Relaxed structures: Pd3AgS4

In Pd3AgS4, one S atom in 16 was replaced by B, N or Se. All runs used one cell of 32 atoms, in which the atoms and the lattice relaxed.

Pd3AgS4 (P42/m), relaxed in r2SCAN:
{"group": "P4_2/m", "cell": {"a": 6.663, "c": 6.599}, "sites": [["Ag", "2e", 0, 0, 0.25], ["Pd", "2c", 0, 0.5, 0], ["Pd", "4j", 0.2726, 0.5418, 0.5], ["S", "8k", 0.1962, 0.3242, 0.2324]]}

Pd3AgS4 (P42/m), relaxed in PBEsol:
{"group": "P4_2/m", "cell": {"a": 6.571, "c": 6.558}, "sites": [["Ag", "2e", 0, 0, 0.25], ["Pd", "2c", 0, 0.5, 0], ["Pd", "4j", 0.2732, 0.5382, 0.5], ["S", "8k", 0.1974, 0.322, 0.2313]]}

B substituting for S in Pd3AgS4 (P42/m), 1 in 16, relaxed in r2SCAN:
32
Lattice="6.5977 0.1558 6.6134 0.0865 6.7428 6.6821 -6.5839 -0.0035 6.5992" pbc="T T T"
Ag 0.125 0.262 1.419
Pd 3.263 0.094 3.301
S -2.188 1.291 4.911
S 1.26 2.158 5.079
Pd 3.01 1.874 6.635
Pd 0.004 3.372 6.638
Pd -3.835 1.957 6.692
S 1.311 2.265 8.189
B -4.971 2.759 8.209
S -1.23 4.591 8.197
Ag -0.051 0.096 8.267
S -2.222 1.444 8.388
S 4.511 1.456 8.392
S 2.226 5.571 8.388
Pd -4.715 3.628 9.923
Pd 1.836 3.788 9.907
Pd -1.774 3.129 9.951
Pd 4.821 3.175 9.967
Pd -3.186 6.712 10.014
S -2.147 1.371 11.467
S 1.312 2.245 11.54
S 2.181 5.497 11.48
S -4.345 5.444 11.591
S 5.314 4.651 11.708
Ag 0.04 6.745 11.662
S -1.162 4.513 11.768
Pd 0.252 3.23 13.294
Pd -2.856 4.946 13.312
Pd 3.62 5.043 13.269
S -1.099 4.553 14.816
S 2.227 5.578 15.066
Ag 0.065 6.806 18.27

B substituting for S in Pd3AgS4 (P42/m), 1 in 16, relaxed in PBEsol:
32
Lattice="6.458 0.1109 6.5812 0.0505 6.6111 6.641 -6.4722 -0.0055 6.5947" pbc="T T T"
Ag 0.296 0.504 1.408
Pd 3.19 0.074 3.282
S -2.154 1.275 4.89
S 1.219 2.089 5.093
Pd 2.966 1.806 6.615
Pd -0.028 3.302 6.623
Pd -3.757 1.906 6.67
S 1.265 2.167 8.147
B -4.963 2.569 8.21
S -1.24 4.537 8.164
S 2.123 5.429 8.339
S -2.182 1.4 8.364
S 4.434 1.378 8.373
Pd -1.766 3.086 9.907
Pd 4.695 3.098 9.922
Pd -4.685 3.493 9.909
Pd 1.76 3.668 9.854
Pd -3.166 6.56 9.964
S -2.12 1.343 11.422
S 2.084 5.36 11.416
S 1.274 2.146 11.476
S -4.328 5.305 11.525
Ag -0.011 6.6 11.623
S -1.186 4.427 11.728
S 5.163 4.543 11.671
Pd 0.2 3.138 13.216
Pd 3.473 4.89 13.215
Pd -2.876 4.821 13.257
S -1.133 4.426 14.743
Ag -0.018 6.658 14.885
S 2.108 5.378 15.017
Ag 0.002 6.645 18.195

N substituting for S in Pd3AgS4 (P42/m), 1 in 16, relaxed in r2SCAN:
32
Lattice="6.5854 0.0108 6.5177 -0.009 6.5788 6.5374 -6.6505 -0.0363 6.5826" pbc="T T T"
Ag 0.169 0.312 1.553
S -2.243 1.252 4.89
S 1.244 2.072 4.956
Pd 3.006 1.765 6.519
Pd -0.012 3.286 6.529
Pd -3.74 1.829 6.678
N -5.293 2.251 7.969
S 1.269 2.099 8.05
S -1.256 4.516 8.086
Ag -0.071 -0.017 8.197
S -2.216 1.311 8.345
S 4.451 1.279 8.303
S 2.096 5.342 8.256
Pd -4.9 3.365 9.635
Pd -3.368 -0.008 9.85
Pd -1.8 3.03 9.85
Pd 4.744 3.001 9.844
Pd 1.721 3.576 9.798
Pd -3.342 6.497 9.834
S -4.514 5.118 11.28
S 2.083 5.297 11.323
S -2.166 1.273 11.365
S 1.22 2.084 11.543
Ag -0.081 6.56 11.507
S 5.274 4.464 11.553
S -1.285 4.399 11.668
Pd -3.072 4.727 13.115
Pd 3.551 4.805 13.075
Pd 0.036 3.202 13.208
S -1.346 4.393 14.683
S 2.074 5.242 14.793
Ag -0.036 6.511 17.983

N substituting for S in Pd3AgS4 (P42/m), 1 in 16, relaxed in PBEsol:
32
Lattice="6.4938 0.009 6.4878 -0.0062 6.4834 6.503 -6.5479 -0.0328 6.5422" pbc="T T T"
Ag 0.152 0.281 1.541
S -2.198 1.245 4.854
S 1.237 2.031 4.945
Pd 2.992 1.739 6.484
Pd -0.004 3.249 6.493
Pd -3.654 1.794 6.636
N -5.223 2.16 7.927
S 1.263 2.056 7.999
S -1.228 4.495 8.027
S 2.06 5.257 8.228
S -2.157 1.312 8.303
S 4.398 1.268 8.273
Pd -4.825 3.289 9.586
Pd 1.703 3.503 9.749
Pd -3.307 0.001 9.794
Pd -1.757 3.031 9.792
Pd 4.674 2.982 9.796
Pd -3.292 6.401 9.78
S -4.457 5.023 11.206
S -2.106 1.277 11.284
S 2.047 5.217 11.258
S 1.224 2.04 11.49
S 5.197 4.419 11.5
Ag -0.075 6.468 11.463
S -1.258 4.346 11.622
Pd -3.048 4.655 13.041
Pd 3.486 4.748 13.007
Pd 0.048 3.15 13.139
S -1.326 4.341 14.589
S 2.032 5.152 14.727
Ag -0.073 6.467 14.651
Ag -0.02 6.421 17.876

Se substituting for S in Pd3AgS4 (P42/m), 1 in 16, relaxed in r2SCAN:
32
Lattice="6.6855 -0.0016 6.631 0.0087 6.6907 6.6207 -6.6634 0.0031 6.6089" pbc="T T T"
S -2.12 1.32 4.809
Ag 0.025 0.007 4.938
S 1.334 2.192 5.107
Pd -3.559 1.816 6.582
Pd 3.072 1.826 6.632
Pd 0.003 3.338 6.627
Se -5.365 2.142 8.186
S 1.321 2.173 8.166
S -1.332 4.481 8.151
Ag -0.033 6.604 8.291
S -2.144 1.295 8.384
S 4.529 1.309 8.389
S 2.178 5.367 8.405
Pd 3.364 0.016 9.933
Pd -1.824 3.048 9.922
Pd 4.887 3.067 9.919
Pd 1.839 3.622 9.936
Pd 3.354 6.678 9.939
Pd -4.821 3.681 9.99
S -2.152 1.306 11.465
S -4.491 5.441 11.493
S 2.182 5.374 11.474
Ag 0.009 0.014 11.597
S 1.341 2.181 11.708
S -1.317 4.54 11.664
S 5.382 4.51 11.71
Pd -0.004 3.373 13.201
Pd -3.041 4.89 13.235
Pd 3.625 4.852 13.246
S -1.29 4.532 14.755
Ag 0.029 6.69 14.898
S 2.187 5.389 15.032

Se substituting for S in Pd3AgS4 (P42/m), 1 in 16, relaxed in PBEsol:
32
Lattice="6.5923 -0.0018 6.5918 0.0078 6.5992 6.5822 -6.5708 0.0042 6.5701" pbc="T T T"
S -2.074 1.311 4.771
Ag 0.026 0.007 4.9
S 1.322 2.148 5.084
Pd -3.482 1.796 6.542
Pd 3.053 1.806 6.593
Pd 0 3.289 6.589
Se -5.282 2.1 8.133
S 1.309 2.129 8.11
S -1.326 4.428 8.095
Ag 0.02 0.001 8.23
Ag -0.036 6.508 8.246
S -2.102 1.285 8.343
S 4.482 1.3 8.346
S 2.133 5.284 8.363
Pd 3.318 0.019 9.873
Pd -1.805 3.028 9.866
Pd 4.819 3.051 9.859
Pd 1.818 3.546 9.877
Pd -4.75 3.613 9.935
Pd 3.305 6.585 9.88
S -2.109 1.295 11.392
S 2.136 5.29 11.397
S -4.442 5.366 11.419
Ag 0.007 0.014 11.534
S 1.33 2.137 11.65
S -1.307 4.496 11.6
S 5.298 4.462 11.65
Pd -0.005 3.331 13.121
Pd -3.022 4.822 13.157
Pd 3.547 4.778 13.168
S -1.278 4.487 14.66
S 2.142 5.309 14.951
